Relaxed structures: P63/mmc Mg(10-10) on I4/mmm TaNi2(001)

3 cells of Mg(10-10) on 5 of TaNi2(001), with [1-210] along [010]; the film is strained by −0.2% and −0.2% in the plane and +0.3% along its normal. The learned potential PET-MAD placed the film on the substrate, for up to three pairs of terminations. DFT then relaxed up to 6 Å on each side of the interface, with the rest of the substrate held and the rest of the film rigid, and the same atoms of each slab alone.

The interface (Mg30Ni30Ta15), relaxed in r2SCAN+rVV10:
75
Lattice="3.1348 0 0 0 15.6741 0 0 0 38.4" pbc="T T F"
Ni 1.562 1.565 7.393
Ni 1.562 4.7 7.393
Ni 1.562 7.835 7.393
Ni 1.562 10.97 7.393
Ni 1.562 14.105 7.393
Ta 3.13 3.131 8.619
Ta 3.13 6.266 8.619
Ta 3.13 9.401 8.619
Ta 3.13 12.536 8.619
Ta 3.13 15.671 8.619
Ni 1.565 1.569 9.971
Ni 1.565 4.704 9.971
Ni 1.565 7.838 9.971
Ni 1.565 10.973 9.971
Ni 1.565 14.108 9.971
Ni 3.133 0.001 11.237
Ni 3.133 3.136 11.237
Ni 3.133 6.27 11.237
Ni 3.133 9.405 11.237
Ni 3.133 12.54 11.237
Ta 1.567 1.567 12.542
Ta 1.567 4.702 12.542
Ta 1.567 7.837 12.542
Ta 1.567 10.972 12.542
Ta 1.567 14.107 12.542
Ni 0 9.403 13.85
Ni 0 12.535 13.85
Ni 0 0.011 13.857
Ni 0 3.126 13.859
Ni 0 6.272 13.852
Ni 1.568 4.699 15.14
Ni 1.568 7.842 15.138
Ni 1.568 10.963 15.135
Ni 1.568 14.11 15.135
Ni 1.568 1.569 15.162
Ta 0.001 3.145 16.414
Ta 0.001 6.295 16.44
Ta 0 9.403 16.419
Ta 0.001 12.512 16.431
Ta 0.001 15.665 16.409
Ni 1.569 4.815 17.724
Ni 1.569 10.976 17.746
Ni 1.569 13.995 17.713
Ni 1.569 1.562 17.814
Ni 1.569 7.833 17.753
Mg 0.004 3.432 19.294
Mg 0.004 15.361 19.286
Mg 0.005 9.413 19.362
Mg 3.133 6.396 19.537
Mg 3.133 12.418 19.514
Mg 1.571 1.545 20.729
Mg 1.574 4.276 21.942
Mg 1.573 14.419 21.92
Mg 1.575 9.281 22.017
Mg 0.008 6.736 22.936
Mg 0.008 11.894 22.885
Mg 0.005 1.477 23.157
Mg 0.008 4.092 24.809
Mg 0.008 9.317 24.809
Mg 0.008 14.542 24.809
Mg 1.575 1.48 25.718
Mg 1.575 6.705 25.718
Mg 1.575 11.929 25.718
Mg 1.573 4.093 27.57
Mg 1.573 9.318 27.57
Mg 1.573 14.542 27.57
Mg 0.005 1.479 28.428
Mg 0.005 6.704 28.428
Mg 0.005 11.928 28.428
Mg 0.004 4.09 30.351
Mg 0.004 9.315 30.351
Mg 0.004 14.54 30.351
Mg 1.571 1.478 31.122
Mg 1.571 6.702 31.122
Mg 1.571 11.927 31.122

The strained slab of P63/mmc Mg(10-10) alone (Mg30), relaxed in r2SCAN+rVV10:
30
Lattice="3.1348 0 0 0 15.6741 0 0 0 25.6" pbc="T T F"
Mg 0.013 4.093 6.942
Mg 0.013 9.318 6.942
Mg 0.013 14.543 6.942
Mg 1.581 1.48 7.712
Mg 1.581 6.705 7.712
Mg 1.581 11.93 7.712
Mg 1.582 4.092 9.635
Mg 1.582 9.317 9.635
Mg 1.582 14.541 9.635
Mg 0.015 1.48 10.493
Mg 0.015 6.705 10.493
Mg 0.015 11.929 10.493
Mg 0.015 4.093 12.344
Mg 0.015 9.317 12.344
Mg 0.015 14.542 12.344
Mg 1.582 1.48 13.254
Mg 1.582 6.705 13.254
Mg 1.582 11.93 13.254
Mg 1.58 4.093 15.106
Mg 1.58 9.318 15.106
Mg 1.58 14.543 15.106
Mg 0.012 1.479 15.964
Mg 0.012 6.704 15.964
Mg 0.012 11.929 15.964
Mg 0.011 4.09 17.887
Mg 0.011 9.315 17.887
Mg 0.011 14.54 17.887
Mg 1.578 1.478 18.658
Mg 1.578 6.703 18.658
Mg 1.578 11.927 18.658
